Relaxed surfaces of Pt6Ge2Al3Si (P21)

Miller indices refer to the conventional cell with roughly a = 11.0 Å, b = 5.5 Å, c = 7.2 Å, beta = 121.0°. A slab's termination, or an adsorbate's site, needn't be the most stable one. Unless it was free, the lattice is the bulk crystal's, which may come from another functional.

A (100) slab (6 Al, 4 Ge, 12 Pt and 2 Si atoms), relaxed in RPBE:
24
Lattice="5.6964 0 0 0 7.2767 0 0 0 22.6961" pbc="T T F"
Ge 4.687 0.929 7.248
Ge 3.837 4.594 7.165
Pt 0.075 6.03 8.143
Pt 2.8 2.434 8.156
Pt 5.681 3.113 8.255
Pt 2.883 6.682 8.35
Si 1.797 4.545 9.065
Al 1.012 0.935 9.189
Al 4.1 2.686 10.234
Al 4.569 6.358 10.279
Pt 2.783 0.717 11.195
Pt 2.79 4.668 11.279
Pt 5.638 4.356 11.417
Pt 5.631 1.03 11.501
Al 1.72 2.666 12.417
Al 1.252 6.338 12.462
Al 3.86 0.812 13.507
Si 4.645 4.479 13.631
Pt 0.035 2.341 14.346
Pt 2.833 5.911 14.441
Pt 5.648 6.589 14.54
Pt 2.923 2.994 14.553
Ge 1.838 0.818 15.448
Ge 0.989 4.43 15.531

A (100) slab with H added as an adsorbate (12 Al, 8 Ge, 1 H, 24 Pt and 4 Si atoms), relaxed in RPBE with the first 24 atoms held:
49
Lattice="5.6964 7.2767 0 -5.6964 7.2767 0 0 0 22.6961" pbc="T T F"
Ge -1.859 4.594 5.915
Ge -1.859 11.871 5.915
Ge -1.01 8.206 5.998
Ge 4.687 8.206 5.998
Pt 0.075 6.03 6.893
Pt -2.897 9.711 6.906
Pt 2.8 9.711 6.906
Pt 0.075 13.307 6.893
Pt -0.015 3.113 7.005
Pt -0.015 10.39 7.005
Pt -2.813 6.682 7.1
Pt 2.883 6.682 7.1
Si 1.797 4.545 7.815
Si 1.797 11.822 7.815
Al -4.685 8.212 7.939
Al 1.012 8.212 7.939
Al -1.596 2.686 8.984
Al -1.128 6.358 9.029
Al 4.569 6.358 9.029
Al -1.596 9.963 8.984
Pt -2.913 7.993 9.945
Pt 2.783 7.993 9.945
Pt -0.058 4.356 10.167
Pt -0.058 11.632 10.167
Pt -2.906 4.663 10.03
Pt 2.793 4.668 10.028
Pt -0.073 1.034 10.251
Pt -0.067 8.306 10.253
Al 1.7 2.676 11.146
Al -4.457 6.328 11.194
Al 1.253 6.339 11.202
Al 1.716 9.937 11.161
Al -1.842 8.102 12.264
Al 3.865 8.108 12.265
Si -1.045 4.493 12.372
Si -1.047 11.766 12.375
Pt 0.037 2.368 13.143
Pt 0.029 9.623 13.096
Pt -2.864 5.914 13.171
Pt 2.841 5.932 13.176
Pt -0.047 6.612 13.279
Pt -2.788 10.297 13.271
Pt 2.925 10.285 13.289
Pt -0.041 13.877 13.296
Ge -3.854 8.103 14.149
Ge 1.834 8.112 14.202
Ge 0.993 4.455 14.257
Ge 0.993 11.723 14.252
H -3.64 8.115 15.694

A (100) slab with H added as an adsorbate (12 Al, 8 Ge, 1 H, 24 Pt and 4 Si atoms), relaxed in RPBE with the first 24 atoms held:
49
Lattice="5.6964 7.2767 0 -5.6964 7.2767 0 0 0 22.6961" pbc="T T F"
Ge -1.859 4.594 5.915
Ge -1.859 11.871 5.915
Ge -1.01 8.206 5.998
Ge 4.687 8.206 5.998
Pt 0.075 6.03 6.893
Pt -2.897 9.711 6.906
Pt 2.8 9.711 6.906
Pt 0.075 13.307 6.893
Pt -0.015 3.113 7.005
Pt -0.015 10.39 7.005
Pt -2.813 6.682 7.1
Pt 2.883 6.682 7.1
Si 1.797 4.545 7.815
Si 1.797 11.822 7.815
Al -4.685 8.212 7.939
Al 1.012 8.212 7.939
Al -1.596 2.686 8.984
Al -1.128 6.358 9.029
Al 4.569 6.358 9.029
Al -1.596 9.963 8.984
Pt -2.913 7.993 9.945
Pt 2.783 7.993 9.945
Pt -0.058 4.356 10.167
Pt -0.058 11.632 10.167
Pt -2.906 4.655 10.037
Pt 2.787 4.671 10.037
Pt -0.064 1.028 10.255
Pt -0.073 8.311 10.254
Al 1.721 2.669 11.159
Al -4.438 6.334 11.208
Al 1.237 6.346 11.24
Al 1.704 9.933 11.192
Al -1.84 8.086 12.243
Al 3.848 8.102 12.245
Si -1.055 4.51 12.381
Si -1.049 11.75 12.374
Pt 0.031 2.365 13.087
Pt -2.862 5.926 13.2
Pt 2.848 5.926 13.185
Pt 0.013 9.655 13.169
Pt -2.783 10.272 13.304
Pt 2.921 10.26 13.311
Pt -0.045 13.869 13.282
Pt -0.033 6.6 13.375
Ge -3.871 8.108 14.195
H -0.074 8.188 14.224
Ge 1.008 4.453 14.261
Ge 1.018 11.709 14.285
Ge 2.167 8.064 14.497

A (100) slab with CO added as an adsorbate (12 Al, 1 C, 8 Ge, 1 O, 24 Pt and 4 Si atoms), relaxed in RPBE with the first 24 atoms held:
50
Lattice="5.6964 7.2767 0 -5.6964 7.2767 0 0 0 22.6961" pbc="T T F"
Ge -1.859 4.594 5.915
Ge -1.859 11.871 5.915
Ge -1.01 8.206 5.998
Ge 4.687 8.206 5.998
Pt 0.075 6.03 6.893
Pt -2.897 9.711 6.906
Pt 2.8 9.711 6.906
Pt 0.075 13.307 6.893
Pt -0.015 3.113 7.005
Pt -0.015 10.39 7.005
Pt -2.813 6.682 7.1
Pt 2.883 6.682 7.1
Si 1.797 4.545 7.815
Si 1.797 11.822 7.815
Al -4.685 8.212 7.939
Al 1.012 8.212 7.939
Al -1.596 2.686 8.984
Al -1.128 6.358 9.029
Al 4.569 6.358 9.029
Al -1.596 9.963 8.984
Pt -2.913 7.993 9.945
Pt 2.783 7.993 9.945
Pt -0.058 4.356 10.167
Pt -0.058 11.632 10.167
Pt -2.911 4.666 10.031
Pt 2.793 4.659 10.044
Pt -0.055 1.055 10.266
Pt -0.074 8.311 10.253
Al -4.462 6.349 11.175
Al 1.238 6.339 11.186
Al 1.719 9.937 11.154
Al 1.772 2.68 11.283
Al 3.834 8.087 12.244
Si -1.078 4.477 12.347
Al -1.887 8.126 12.275
Si -1.156 11.705 12.336
Pt 0.022 2.333 13.122
Pt -2.905 5.907 13.149
Pt 0.027 9.602 13.061
Pt 2.763 5.903 13.178
Pt -0.089 6.595 13.247
Pt -0.128 13.802 13.227
Pt 2.915 10.275 13.295
Pt -2.769 10.261 13.643
Ge -4.004 7.992 14.211
Ge 1.807 8.079 14.181
Ge 0.966 11.684 14.237
Ge 0.78 4.453 14.379
C -2.261 10.434 15.533
O -1.957 10.465 16.647
